Relaxed point defects in ZrGeO4 (P-421m)

Each is one defect in a periodic cell, named by the atoms that it adds and removes. Nearby atoms may have rearranged, and its site needn't be the most stable one. Unless it was free, the lattice is the bulk crystal's, which may come from another functional.

One interstitial Ge atom (Ge17O64Zr16, charge +3, atomic moments summing to 0.8 μB), loosely relaxed in r2SCAN:
97
Lattice="0 9.2583 -6.1824 9.2583 0 -6.1824 -9.2583 0 -6.1824" pbc="T T T"
O -0.635 8.045 -16.122
Ge 1.219 8.9 -16.082
O -1.399 5.588 -14.966
O -3.221 8.3 -14.906
Ge -0.125 6.887 -14.661
O 1.109 8.272 -14.265
O -3.67 6.048 -13.396
O -0.796 3.215 -13.294
O 3.76 7.828 -13.34
Zr 2.097 4.557 -13.167
Zr -1.985 4.866 -13.156
O 0.522 5.863 -13.194
O -1.206 7.579 -13.244
O -5.264 7.834 -13.225
Zr 6.934 9.103 -13.156
Zr -6.786 9.247 -13.169
Zr -2.661 9.171 -13.17
O -8.035 8.454 -11.73
Zr 0.002 2.277 -11.623
Zr -4.456 6.509 -11.592
Zr -0.019 7.189 -11.59
O -1.445 0.85 -11.468
O -3.279 4.078 -11.512
O 3.198 5.425 -11.516
O -6.148 5.485 -11.48
Zr 4.52 7.035 -11.539
O 1.545 8.47 -11.487
O 1.579 3.635 -11.391
O 6.1 8.408 -11.41
O -1.454 5.617 -11.334
O -3.401 8.494 -11.267
Ge -2.276 0.05 -9.972
O -1.031 3.23 -10.013
O -5.577 3.265 -10.02
Ge -6.933 4.605 -9.992
Ge -2.276 4.641 -9.963
Ge 6.86 4.619 -10.022
Ge 2.3 4.724 -9.986
O 5.497 5.98 -10.009
O 0.972 6.084 -10.046
O -3.604 1.447 -9.925
O 0.768 1.396 -9.877
O -5.524 7.648 -9.942
O -0.918 7.869 -9.884
O 3.655 7.86 -9.9
O 3.743 3.313 -9.832
O -3.636 5.996 -9.801
O -8.243 6.129 -9.835
O -7.935 3.708 -8.689
O 1.274 3.737 -8.732
O -3.368 8.553 -8.741
O -5.954 0.944 -8.646
O 3.6 0.932 -8.625
Ge -4.641 2.355 -8.592
Ge -0.146 2.359 -8.553
O -3.292 3.731 -8.57
O -1.289 5.521 -8.608
Ge 0.085 6.929 -8.574
Ge 4.592 6.866 -8.577
O 1.424 8.345 -8.562
O -1.41 0.906 -8.48
Ge 4.801 2.49 -8.484
O 6.111 3.767 -8.535
O -6.063 5.493 -8.515
O 3.217 5.541 -8.528
Ge -4.724 6.753 -8.493
O -5.622 3.178 -7.204
O 0.934 6.014 -7.183
O -8.256 1.547 -7.115
O -3.822 1.545 -7.086
O 5.675 1.542 -7.079
O 1.062 1.741 -7.122
O 3.789 3.128 -7.053
O -0.905 3.18 -7.086
O -3.716 6.194 -7.062
O -0.911 7.649 -7.122
Zr 2.463 0.213 -7.017
Zr 2.183 4.334 -7.045
Zr -2.306 4.712 -7.028
Zr 0.161 6.65 -5.451
O -1.329 0.628 -5.368
Zr -0.084 2.303 -5.374
Zr 4.837 2.343 -5.371
Zr -4.852 2.643 -5.436
O 3.312 0.85 -5.272
O -3.181 3.756 -5.303
O -1.473 5.49 -5.255
O -5.791 0.76 -5.241
O 1.267 3.939 -5.24
Ge -4.832 0.04 -3.829
Ge -2.084 0.04 -3.788
Ge 2.346 0.045 -3.807
O 0.979 1.392 -3.824
O -3.621 1.466 -3.849
O -0.998 3.172 -3.781
O -1.27 0.916 -2.367
Ge 0.046 2.287 -2.406

O in place of one Zr atom (Ge16O65Zr15, charge -2), loosely relaxed in r2SCAN:
96
Lattice="0 9.2583 -6.1824 9.2583 0 -6.1824 -9.2583 0 -6.1824" pbc="T T T"
O -0.913 7.882 -16.144
O -1.418 5.591 -14.796
O -3.227 8.295 -14.818
Ge -0.021 6.913 -14.748
O 1.385 8.244 -14.747
O -1.033 3.151 -13.55
O -5.524 7.856 -13.353
O 0.84 6.004 -13.342
O -3.782 6.126 -13.253
O 3.773 7.751 -13.275
Zr -2.309 4.536 -13.16
Zr 2.319 4.543 -13.233
O -0.808 7.765 -13.242
Zr -2.281 9.147 -13.187
Zr 2.303 9.189 -13.164
Zr 4.676 6.965 -11.565
Zr -4.832 7.109 -11.61
O 3.045 5.44 -11.462
Zr 0.158 6.703 -11.533
O 6.086 8.407 -11.497
O -1.513 0.936 -11.362
O -3.186 3.775 -11.399
O 1.09 4.08 -11.354
O -6.11 5.505 -11.442
O -1.509 5.541 -11.436
O -7.671 8.281 -11.435
O 1.487 8.316 -11.441
O -3.236 8.424 -11.436
O -0.135 3.173 -11.183
Ge -2.282 0.005 -10.006
Ge 2.31 0.012 -9.951
O -5.567 3.234 -9.978
O 3.655 3.212 -10.033
O -0.767 3.353 -9.951
Ge -6.932 4.606 -9.999
Ge 6.932 4.631 -9.996
Ge -2.451 4.785 -10.008
O 5.554 5.991 -9.978
O -3.767 6.075 -9.983
O -0.904 7.85 -10.013
O 3.695 7.841 -9.951
Ge -2.295 9.163 -9.972
Ge 2.319 9.23 -9.982
O 1.035 1.278 -9.919
O -3.708 1.353 -9.904
Ge 2.357 4.606 -9.924
O -8.333 5.962 -9.948
O 0.967 6.03 -9.803
O -5.561 7.894 -9.849
O -7.888 3.656 -8.654
O 5.913 3.742 -8.65
O -6.016 0.93 -8.613
O -1.354 0.923 -8.581
Ge 0.123 2.156 -8.647
Ge -4.651 2.283 -8.569
Ge 4.612 2.324 -8.562
O 1.44 3.636 -8.599
O -3.237 3.695 -8.639
O -6.023 5.509 -8.577
O 3.284 5.534 -8.573
O -1.428 5.624 -8.617
O 1.379 8.342 -8.591
O 3.305 0.925 -8.521
Ge 4.638 6.928 -8.547
Ge -4.542 6.998 -8.533
Ge -0.007 7.012 -8.547
O -3.182 8.328 -8.525
O -8.446 1.461 -7.231
O -0.796 3.158 -7.2
O -3.729 1.446 -7.137
O 0.887 1.407 -7.081
O 5.558 1.52 -7.11
O -5.523 3.085 -7.08
O 3.781 3.169 -7.078
O -3.783 6.017 -7.108
O 0.816 6.047 -7.099
O -0.796 7.876 -7.077
Zr -7.071 0.155 -6.95
Zr -2.259 4.594 -7.023
Zr 2.291 4.58 -6.977
Zr 7.205 0.264 -6.919
Zr -4.493 2.177 -5.368
Zr 4.703 2.23 -5.37
Zr -0.043 2.289 -5.409
Zr 0.037 6.927 -5.364
O 3.219 0.794 -5.267
O -1.531 0.873 -5.294
O -3.167 3.758 -5.3
O 1.44 3.766 -5.273
O -1.466 5.497 -5.288
O -5.983 0.764 -5.245
O 0.955 1.356 -3.87
O -0.961 3.275 -3.857
O -3.677 1.369 -3.707
O -1.329 0.905 -2.544
Ge -0.016 2.323 -2.427

O in place of one Zr atom (Ge16O65Zr15, charge -4), loosely relaxed in r2SCAN:
96
Lattice="0 9.2583 -6.1824 9.2583 0 -6.1824 -9.2583 0 -6.1824" pbc="T T T"
O -0.886 7.888 -16.185
Ge -2.282 9.196 -16.169
O -1.355 5.578 -14.823
O -3.231 8.273 -14.778
Ge 0.03 7.023 -14.719
O 1.391 8.342 -14.685
O -0.996 2.991 -13.489
O -3.738 6.079 -13.259
O -5.473 7.828 -13.268
O -0.95 7.819 -13.306
O 3.781 7.816 -13.281
O 0.859 6.206 -13.213
Zr 1.969 4.494 -13.089
Zr -2.105 4.737 -13.106
Zr -7.175 9.181 -13.133
O -0.185 3.911 -12.7
Zr 4.637 6.932 -11.578
O -3.15 3.846 -11.459
O -6.12 5.478 -11.452
Zr -4.668 6.924 -11.542
Zr -0.095 7.188 -11.54
O 6.164 8.302 -11.474
O 1.522 8.434 -11.464
O -1.91 1.112 -11.381
O 2.087 3.445 -11.368
O 3.099 5.593 -11.449
O -7.788 8.268 -11.382
O -3.189 8.38 -11.429
O -1.567 5.724 -11.347
Ge 2.228 0.024 -9.962
O 0.91 1.283 -9.968
O -5.541 3.19 -10.027
Ge -6.848 4.571 -9.955
Ge -2.247 4.648 -9.952
Ge 6.898 4.59 -9.967
Ge 2.337 4.678 -9.978
O 0.881 5.954 -10.027
Ge 2.393 9.24 -9.982
O -0.955 3.371 -9.938
O -8.31 5.989 -9.853
O -3.734 5.997 -9.906
O 5.533 5.969 -9.921
O -5.58 7.863 -9.914
O 3.75 7.884 -9.924
O -0.92 7.908 -9.842
O -3.776 1.29 -9.747
O 3.828 3.355 -9.725
Ge -0.021 2.315 -8.829
O -7.901 3.605 -8.674
O 1.403 3.688 -8.652
O 1.437 8.209 -8.668
O -1.403 0.92 -8.588
O 3.301 0.948 -8.645
O -3.309 3.683 -8.631
Ge 0.015 6.864 -8.555
O -6.089 0.925 -8.532
Ge -4.757 2.309 -8.54
Ge 4.765 2.312 -8.538
O 6.086 3.697 -8.515
O -6.068 5.509 -8.536
O -1.412 5.606 -8.476
O 3.224 5.584 -8.531
Ge -4.653 6.928 -8.537
Ge 4.62 6.916 -8.52
O -3.217 8.326 -8.525
O -8.525 1.284 -7.289
O 5.566 1.358 -7.163
O -5.583 3.256 -7.181
O 0.974 1.562 -7.119
O -0.907 3.127 -7.141
O -3.802 6.04 -7.097
O 0.9 5.995 -7.117
Zr -2.471 0.094 -6.999
Zr 2.465 0.154 -6.982
O -3.867 1.557 -7.004
O 3.854 3.052 -6.992
Zr 2.349 4.399 -6.988
Zr -2.46 4.475 -6.982
O -0.675 7.849 -7.036
Zr 7.243 0.121 -6.929
Zr -0.048 2.292 -5.48
Zr 0.098 6.696 -5.358
O -1.404 0.744 -5.299
O -6.1 0.767 -5.283
Zr 5.054 2.136 -5.334
Zr -5.074 2.494 -5.335
O -1.503 5.438 -5.268
O 3.337 0.821 -5.236
O -3.296 3.765 -5.238
O 1.388 3.823 -5.248
O 0.981 1.329 -3.898
O -0.962 3.217 -3.857
Ge -2.447 0.012 -3.78
O -3.729 1.415 -3.836
O -1.414 0.957 -2.536
Ge 0.054 2.204 -2.523

O in place of one Zr atom (Ge16O65Zr15, charge -6), loosely relaxed in r2SCAN:
96
Lattice="0 9.2583 -6.1824 9.2583 0 -6.1824 -9.2583 0 -6.1824" pbc="T T T"
O -0.963 7.87 -15.991
O -1.345 5.545 -14.76
Ge 0.01 6.971 -14.683
O 1.379 8.31 -14.741
O -3.293 8.371 -14.746
O -0.99 2.977 -13.446
O -3.761 6.067 -13.263
O 0.879 6.222 -13.265
O -5.545 7.75 -13.275
O -0.918 7.809 -13.187
O 3.767 7.774 -13.205
Zr 2.327 9.244 -13.17
Zr -2.124 4.69 -13.063
Zr -7.151 9.206 -13.143
Zr 1.989 4.501 -12.962
O -0.21 3.882 -12.593
Zr 4.78 6.83 -11.571
O 3.495 5.276 -11.489
Zr -4.583 6.919 -11.535
O 6.25 8.276 -11.47
O -3.314 8.503 -11.486
O -1.404 0.8 -11.383
O 2.236 3.186 -11.418
O -3.174 3.814 -11.44
O -6.067 5.475 -11.42
Zr 0.007 6.983 -11.39
O -7.88 8.354 -11.399
O 1.501 8.403 -11.421
O -1.662 5.72 -11.305
O 1.141 5.379 -10.936
Ge 2.456 4.467 -10.051
O -1.103 8.093 -10.099
Ge -2.307 0.028 -9.992
Ge 2.268 0.011 -9.978
O -3.701 1.357 -9.986
O -8.391 6.024 -9.967
O 3.777 7.874 -10.021
O 1.015 1.321 -9.911
O -5.621 3.256 -9.939
O -0.957 3.332 -9.93
Ge -2.274 4.587 -9.935
Ge 6.92 4.576 -9.922
Ge -6.982 4.707 -9.93
O -3.783 6.009 -9.881
O -5.616 7.863 -9.915
O 5.578 5.992 -9.825
O 3.867 3.28 -9.703
Ge 0.019 2.325 -8.806
O -3.335 3.636 -8.681
O 1.548 8.368 -8.677
O -5.939 0.925 -8.576
O -1.392 0.964 -8.595
Ge -4.691 2.294 -8.553
O -7.941 3.71 -8.619
O 1.392 3.737 -8.637
O 3.152 5.624 -8.65
Ge -0.097 6.735 -8.551
O 3.325 0.914 -8.522
Ge 4.749 2.269 -8.475
O 6.092 3.678 -8.479
O -6.119 5.567 -8.515
Ge -4.687 6.943 -8.515
Ge 4.605 6.969 -8.533
O -3.279 8.369 -8.513
O -1.597 5.504 -8.432
O -8.387 1.4 -7.306
O -5.525 3.261 -7.207
O -0.757 7.862 -7.156
O 0.881 1.472 -7.133
O -0.865 3.205 -7.125
O 3.782 3.178 -7.053
O -3.795 6.011 -7.13
Zr -2.337 0.087 -6.97
O 5.551 1.461 -7.008
O -3.752 1.622 -7.044
Zr -2.541 4.343 -6.955
Zr 2.297 4.669 -6.991
Zr 7.188 0.211 -6.934
O 0.808 5.987 -6.831
Zr 0.016 2.327 -5.475
Zr -5.015 2.449 -5.372
O -6 0.693 -5.274
O 3.222 0.871 -5.277
O -1.526 0.987 -5.317
Zr 4.607 2.412 -5.334
O 1.487 3.761 -5.25
O -1.632 5.5 -5.264
Zr -0.212 6.99 -5.35
O -3.276 3.725 -5.153
O 0.992 1.379 -3.882
Ge 2.426 0.006 -3.806
Ge -2.447 0.053 -3.801
O -3.737 1.413 -3.769
O -0.918 3.286 -3.844
O -1.401 1.023 -2.513
Ge 0.079 2.256 -2.507

O in place of one Zr atom (Ge16O65Zr15, charge -1, atomic moments summing to 0.9 μB), loosely relaxed in r2SCAN:
96
Lattice="0 9.2583 -6.1824 9.2583 0 -6.1824 -9.2583 0 -6.1824" pbc="T T T"
O -0.905 7.884 -16.135
Ge 2.331 9.252 -16.134
O -3.237 8.306 -14.86
O -1.418 5.587 -14.792
Ge -0.022 6.906 -14.745
O 1.39 8.242 -14.737
O -1.03 3.15 -13.466
O -5.506 7.897 -13.371
Zr 2.391 4.645 -13.264
O 0.819 6.009 -13.298
O -3.774 6.17 -13.252
O 3.767 7.733 -13.263
O -0.843 7.777 -13.26
Zr -2.326 4.563 -13.163
Zr -2.38 9.105 -13.182
Zr 2.329 9.197 -13.159
Zr 4.733 6.979 -11.561
Zr -4.901 7.102 -11.62
O 3.049 5.405 -11.451
O -6.127 5.49 -11.456
Zr 0.087 6.821 -11.539
O 6.118 8.414 -11.508
O -3.222 3.811 -11.403
O 1.176 3.856 -11.358
O -1.488 5.504 -11.421
O -7.628 8.251 -11.448
O 1.474 8.348 -11.439
O -3.261 8.41 -11.422
O -1.459 0.935 -11.342
O 0.094 2.96 -11.161
Ge -2.265 0.022 -10.004
O -5.576 3.241 -9.975
O 3.675 3.239 -10.006
O -0.63 3.25 -10.048
Ge -6.96 4.595 -10.001
Ge 6.937 4.632 -9.999
Ge -2.531 4.847 -10.023
O 5.546 5.976 -9.966
O -3.8 6.128 -9.99
O 3.694 7.837 -9.972
O -0.931 7.865 -10.001
Ge -2.326 9.197 -9.971
Ge 2.319 9.233 -9.981
O 1.002 1.23 -9.898
O -3.696 1.37 -9.912
Ge 2.386 4.637 -9.894
O -8.345 5.957 -9.95
O 0.953 5.995 -9.873
O -5.551 7.923 -9.846
O -3.212 3.706 -8.666
O -1.426 5.593 -8.665
O -6.024 0.937 -8.612
O -1.368 0.922 -8.551
Ge 0.106 2.116 -8.586
Ge -4.652 2.292 -8.579
Ge 4.62 2.324 -8.558
O 1.446 3.615 -8.622
O -7.891 3.661 -8.607
O 5.932 3.735 -8.644
O -6.026 5.54 -8.628
Ge 4.619 6.929 -8.557
Ge 0.008 6.992 -8.564
O 1.392 8.307 -8.604
O 3.301 0.929 -8.53
O 3.265 5.56 -8.529
Ge -4.514 7.059 -8.524
O -3.178 8.362 -8.513
O -8.527 1.385 -7.224
O -0.77 3.158 -7.205
O 0.904 1.413 -7.054
O -3.745 1.454 -7.14
O 5.561 1.513 -7.104
O -5.512 3.113 -7.1
O 3.776 3.169 -7.083
O -3.772 6.02 -7.128
O 0.783 6.019 -7.118
O -0.804 7.863 -7.097
Zr -7.075 0.163 -6.966
Zr 2.233 4.53 -6.964
Zr -2.229 4.598 -7.03
Zr 7.256 0.308 -6.921
Zr -4.519 2.226 -5.377
Zr -0.068 2.248 -5.371
Zr 4.694 2.239 -5.37
Zr 0.023 6.951 -5.367
O 3.223 0.801 -5.261
O -1.545 0.851 -5.308
O 1.424 3.743 -5.254
O -3.153 3.761 -5.307
O -1.475 5.512 -5.288
O -6.037 0.822 -5.242
O 0.951 1.359 -3.846
O -0.951 3.286 -3.829
O -3.699 1.373 -3.728
O -1.354 0.949 -2.562
Ge -0.019 2.354 -2.394

O in place of one Zr atom (Ge16O65Zr15, charge -3, atomic moments summing to 0.9 μB), loosely relaxed in r2SCAN:
96
Lattice="0 9.2583 -6.1824 9.2583 0 -6.1824 -9.2583 0 -6.1824" pbc="T T T"
O -0.881 7.872 -16.187
Ge -2.271 9.193 -16.174
O -1.37 5.571 -14.808
O -3.229 8.271 -14.771
Ge 0.027 7.008 -14.722
O 1.384 8.325 -14.672
O -0.958 3.116 -13.47
O -5.511 7.845 -13.296
O -0.945 7.803 -13.298
O 3.792 7.809 -13.278
O -3.804 6.107 -13.244
O 0.79 6.105 -13.222
Zr 2.062 4.502 -13.098
Zr -2.234 4.873 -13.081
Zr -7.226 9.191 -13.138
O -0.176 3.82 -12.637
Zr 4.645 6.931 -11.58
O -3.141 3.842 -11.475
O 3.107 5.591 -11.451
Zr -4.797 7.064 -11.523
Zr -0.07 7.182 -11.532
O 6.172 8.293 -11.467
O 1.541 8.413 -11.473
O -1.891 1.103 -11.403
O 2.069 3.447 -11.375
O -6.118 5.486 -11.448
O -7.758 8.24 -11.376
O -3.197 8.388 -11.437
O -1.563 5.729 -11.344
Ge 2.208 0.032 -9.952
O 0.895 1.282 -9.989
O -5.533 3.184 -10.024
O -0.943 3.392 -9.967
Ge -6.839 4.562 -9.957
Ge 6.901 4.583 -9.957
Ge -2.276 4.669 -9.954
Ge 2.333 4.669 -9.98
O 0.883 5.949 -10.024
Ge 2.399 9.24 -9.99
O -3.748 6.019 -9.943
O 5.534 5.964 -9.916
O -5.594 7.88 -9.855
O -0.917 7.911 -9.85
O 3.752 7.894 -9.937
O -3.771 1.28 -9.757
O -8.309 5.97 -9.845
O 3.833 3.354 -9.733
Ge -0.02 2.322 -8.839
O -7.885 3.6 -8.655
O 1.429 8.222 -8.677
O -1.397 0.923 -8.606
O 3.287 0.956 -8.647
O -3.302 3.687 -8.647
O 1.411 3.676 -8.642
Ge 0.008 6.856 -8.554
O -6.104 0.93 -8.523
Ge -4.748 2.285 -8.545
Ge 4.763 2.317 -8.533
O 6.096 3.696 -8.491
O -6.052 5.507 -8.531
O -1.423 5.606 -8.479
O 3.223 5.59 -8.546
Ge -4.623 6.918 -8.529
Ge 4.604 6.939 -8.541
O -3.206 8.318 -8.528
O -8.563 1.327 -7.263
O 5.562 1.349 -7.169
O -0.899 3.129 -7.169
O -5.539 3.251 -7.177
O 0.945 1.523 -7.125
O -3.783 6.034 -7.092
O 0.901 5.988 -7.124
Zr -2.44 0.101 -7.004
Zr 2.472 0.153 -6.982
O -3.85 1.549 -7.009
O 3.863 3.058 -6.993
Zr 2.374 4.423 -6.992
Zr -2.469 4.452 -6.981
O -0.648 7.853 -7.029
Zr 7.224 0.086 -6.935
Zr -0.041 2.306 -5.501
Zr 0.102 6.675 -5.354
O -6.09 0.738 -5.289
O -1.412 0.768 -5.29
Zr 5.056 2.136 -5.339
Zr -5.056 2.465 -5.327
O 1.395 3.82 -5.253
O -1.495 5.415 -5.262
O 3.337 0.829 -5.238
O -3.275 3.737 -5.224
O 0.992 1.321 -3.921
Ge -2.438 0.019 -3.784
O -3.732 1.411 -3.828
O -0.94 3.208 -3.823
Ge 0.082 2.183 -2.555
O -1.408 0.963 -2.52

O in place of one Ge atom (Ge15O65Zr16, charge -2), loosely relaxed in r2SCAN:
96
Lattice="0 9.2583 -6.1824 9.2583 0 -6.1824 -9.2583 0 -6.1824" pbc="T T T"
O -0.872 7.792 -16.275
Ge 2.392 9.029 -16.183
Ge -2.318 9.107 -16.159
O -1.437 5.601 -14.807
O 1.377 8.373 -14.754
Ge -0.01 7.041 -14.74
O -3.224 8.325 -14.71
O -5.655 7.679 -13.412
O -0.908 7.959 -13.389
O 3.802 7.807 -13.254
O -0.82 3.26 -13.217
Zr 2.067 4.632 -13.181
O -3.966 6 -13.238
O 0.702 6.152 -13.203
Zr 7.008 9.137 -13.168
Zr -2.228 4.779 -13.125
Zr -7.19 9.167 -13.056
Zr 4.557 6.924 -11.558
Zr -4.725 7.371 -11.611
Zr -0.205 7.367 -11.559
O -1.7 1.015 -11.494
O 3.129 5.475 -11.518
O -7.475 7.89 -11.455
O -3.037 8.443 -11.502
Zr -0.028 2.213 -11.416
O 1.424 3.739 -11.445
O -3.129 3.818 -11.409
O -1.549 5.707 -11.43
O 1.531 8.405 -11.439
O 6.077 8.354 -11.437
O -5.926 5.562 -11.325
O 1.29 0.954 -10.78
O -0.911 3.575 -10.086
Ge 2.207 4.758 -10.089
O 0.854 6.097 -10.055
O -5.608 3.211 -9.993
Ge -6.854 4.636 -9.951
Ge 6.865 4.567 -9.957
Ge -2.424 4.857 -9.956
O 3.599 3.166 -9.935
O 5.568 6.012 -9.943
O -3.716 6.138 -9.945
O 3.709 7.881 -9.933
O -3.782 1.343 -9.849
O -8.282 5.989 -9.78
O -5.517 7.8 -9.779
O -0.997 7.839 -9.749
O 0.125 3.003 -9.12
O -1.344 0.862 -8.868
O 3.255 0.911 -8.719
O -3.323 3.738 -8.676
O 1.183 3.867 -8.743
O 3.214 5.507 -8.743
Ge 4.638 2.311 -8.577
O -7.909 3.692 -8.643
Ge 4.712 7.012 -8.567
O -3.242 8.325 -8.564
O 1.354 8.323 -8.612
O -6.075 0.886 -8.489
Ge -4.783 2.272 -8.543
O 5.957 3.694 -8.517
O -5.991 5.509 -8.497
O -1.389 5.52 -8.456
Ge -4.597 6.869 -8.471
Ge 0.027 6.859 -8.536
O 0.965 5.985 -7.177
Zr -2.026 0.526 -7.065
O 5.439 1.378 -7.141
O -8.474 1.475 -7.098
O -3.789 1.55 -7.11
O -5.622 3.138 -7.071
O 3.683 3.085 -7.079
Zr 2.42 0.19 -6.981
Zr -2.436 4.357 -6.963
O -3.738 6.036 -7.039
O -0.665 7.815 -6.961
O 0.986 1.481 -6.851
Zr 2.725 4.855 -6.91
O -1.393 2.655 -6.684
O -5.642 0.328 -5.401
Zr 4.867 2.208 -5.351
Zr -4.814 2.26 -5.359
Zr 0.125 2.399 -5.368
Zr 0.136 6.561 -5.363
O 1.398 4.08 -5.313
O -1.451 5.3 -5.282
O -1.09 0.557 -5.163
O 3.27 0.849 -5.195
O -3.392 3.792 -5.187
Ge -2.295 0.02 -3.788
Ge 2.332 0.018 -3.762
O -3.62 1.396 -3.809
O 0.978 1.435 -3.721
O -1.015 3.214 -3.714
O -1.382 0.937 -2.363
Ge -0.06 2.332 -2.353

O in place of one Ge atom (Ge15O65Zr16, charge -4), loosely relaxed in r2SCAN:
96
Lattice="0 9.2583 -6.1824 9.2583 0 -6.1824 -9.2583 0 -6.1824" pbc="T T T"
Ge 2.439 9.181 -16.22
O -0.936 7.789 -16.043
O 1.415 8.182 -14.866
Ge 0 6.786 -14.776
O -3.258 8.309 -14.777
O -1.384 5.479 -14.728
O -3.739 6.031 -13.376
O 0.905 5.964 -13.323
O -0.787 7.694 -13.295
O -5.46 7.781 -13.286
O 3.715 7.791 -13.277
O -0.91 3.055 -13.227
Zr -2.429 4.392 -13.15
Zr 2.365 4.398 -13.175
Zr 2.077 9.15 -13.218
Zr -4.468 6.827 -11.652
Zr 0.069 6.686 -11.584
Zr 4.594 6.946 -11.581
O -1.308 0.608 -11.484
O 1.406 3.845 -11.458
O -3.506 3.975 -11.464
O -6.061 5.498 -11.467
O 3.183 5.464 -11.48
O -1.675 5.637 -11.536
O -7.672 8.313 -11.527
O -3.145 8.408 -11.493
O 6.039 8.408 -11.491
O 1.531 8.199 -11.421
Zr 0.025 2.253 -11.236
O -1.211 3.386 -10.305
O 1.197 1.211 -10.129
O -3.773 1.45 -10.109
O 3.791 3.17 -10.078
O -8.364 5.914 -10.063
Ge -2.487 0.002 -10.006
Ge 2.48 4.563 -10.003
Ge -6.922 4.698 -10.008
Ge -2.423 4.669 -10.022
Ge 6.961 4.687 -9.994
O 5.556 6.009 -9.981
O -5.497 7.859 -9.967
O -0.906 7.938 -10.041
O 3.707 7.897 -9.963
Ge -2.334 9.18 -9.995
Ge 2.289 9.208 -10.01
O 0.917 6.034 -9.897
O -3.721 6.051 -9.875
O -5.551 3.304 -9.78
O -1.474 0.887 -8.827
O -5.976 0.926 -8.677
O 1.508 3.747 -8.732
O 5.997 3.682 -8.685
O -1.384 5.62 -8.671
Ge -4.512 2.305 -8.579
Ge 4.531 2.315 -8.569
O -7.874 3.665 -8.625
O -3.259 3.742 -8.565
O -6.033 5.567 -8.559
O 3.282 5.596 -8.624
Ge 0.011 7.043 -8.597
Ge 4.649 6.957 -8.568
O 1.39 8.368 -8.578
O 3.214 0.917 -8.478
Ge -4.667 6.959 -8.533
O -3.257 8.322 -8.543
O -3.634 1.372 -7.224
O -1.076 2.955 -7.247
O 3.71 3.277 -7.213
O -0.948 7.85 -7.182
Zr -1.86 0.147 -7.081
Zr 2.05 4.62 -7.082
O -3.775 6.077 -7.097
O 0.85 6.246 -7.096
Zr -6.788 0.106 -6.981
Zr 6.899 0.191 -7.002
O -8.308 1.509 -7.045
O 5.48 1.652 -7.001
O -5.403 3.02 -7.021
Zr -2.173 4.75 -7.011
O 0.351 0.87 -6.691
O -0.167 3.96 -6.641
Zr -4.206 2.079 -5.396
Zr 4.209 2.519 -5.386
Zr -0.12 7.241 -5.407
O -5.834 0.76 -5.293
O 3.06 0.841 -5.329
Zr -0.015 2.318 -5.347
O 1.841 3.477 -5.26
O -3.075 3.78 -5.292
O -1.811 1.151 -5.198
O -1.537 5.674 -5.235
O 0.889 1.329 -3.754
O -0.883 3.287 -3.731
O -3.736 1.289 -3.59
O -1.371 0.933 -2.441
Ge 0.023 2.29 -2.317

O in place of one Ge atom (Ge15O65Zr16, charge -6), loosely relaxed in r2SCAN:
96
Lattice="0 9.2583 -6.1824 9.2583 0 -6.1824 -9.2583 0 -6.1824" pbc="T T T"
O -0.885 7.765 -16.227
Ge 2.383 9.108 -16.25
Ge -2.447 9.24 -16.206
O -1.399 5.535 -14.791
Ge -0.034 6.941 -14.801
O 1.451 8.179 -14.787
O -3.284 8.339 -14.791
O -3.744 6.038 -13.376
O -0.876 7.925 -13.436
O -0.795 3.142 -13.27
O -5.458 7.778 -13.256
Zr 2.199 4.677 -13.165
O 0.7 6.08 -13.237
O 3.847 7.722 -13.21
Zr -7.14 8.934 -13.177
Zr 2.343 9.253 -13.236
Zr -2.197 4.584 -13.109
Zr 4.963 6.661 -11.618
Zr -4.414 6.803 -11.637
Zr -0.238 7.322 -11.603
O -1.475 0.817 -11.48
O 1.587 3.703 -11.475
O -3.426 3.978 -11.513
O -6.065 5.51 -11.463
O 3.231 5.486 -11.482
O -1.707 5.789 -11.511
O -3.126 8.409 -11.505
O 1.485 8.387 -11.495
O 6.061 8.37 -11.492
O -7.799 8.155 -11.422
Zr 0.07 2.221 -11.278
O -1.1 3.49 -10.419
O 1.141 1.153 -10.094
O -3.795 1.426 -10.061
O 0.857 6.1 -10.13
Ge -6.862 4.637 -9.986
Ge 6.865 4.566 -9.951
Ge -2.375 4.661 -9.993
Ge 2.292 4.789 -10.016
O -8.357 5.836 -9.981
O -5.495 7.815 -9.996
O 3.741 7.83 -10.036
Ge 2.424 9.216 -10.033
Ge -2.355 9.255 -10.016
O 3.702 3.209 -9.914
O -3.693 6.013 -9.861
O -5.478 3.328 -9.782
O 5.504 5.929 -9.816
O -1.056 7.815 -9.813
O -1.465 0.883 -8.836
O 1.338 8.36 -8.784
O 1.363 3.899 -8.749
O 3.37 0.836 -8.639
O -6.035 0.867 -8.584
Ge -4.636 2.225 -8.562
Ge 4.652 2.285 -8.581
O -3.148 3.634 -8.601
O -7.866 3.678 -8.588
O -1.286 5.468 -8.578
O -6.061 5.613 -8.576
O 3.224 5.619 -8.613
Ge -0.002 6.898 -8.618
Ge 4.602 6.991 -8.572
O -3.29 8.369 -8.58
O 6.029 3.634 -8.548
Ge -4.627 6.953 -8.526
O 3.678 3.184 -7.235
O -3.692 5.944 -7.215
O 1.175 6.493 -7.209
Zr -2.117 0.412 -7.069
O -3.895 1.387 -7.099
O -5.512 3.21 -7.137
Zr 2.057 4.561 -7.065
O -0.877 7.761 -7.101
Zr 6.977 0.086 -6.993
O -8.418 1.344 -7.046
O 5.464 1.514 -7.046
O 1.03 1.45 -6.898
Zr -2.077 4.367 -6.944
O -1.535 2.457 -6.679
O -0.004 4.499 -6.26
Zr -0.062 6.641 -5.457
O -6.034 0.688 -5.387
Zr -4.861 2.349 -5.413
Zr 0.105 2.375 -5.428
Zr 4.312 2.54 -5.405
O 3.237 0.819 -5.286
O -1.936 5.75 -5.259
O -1.099 0.476 -5.198
O 1.995 3.42 -5.223
O -3.336 3.821 -5.238
O -3.638 1.393 -3.867
O -0.957 3.273 -3.781
O 0.955 1.42 -3.743
O -1.393 0.949 -2.444
Ge 0.053 2.267 -2.345
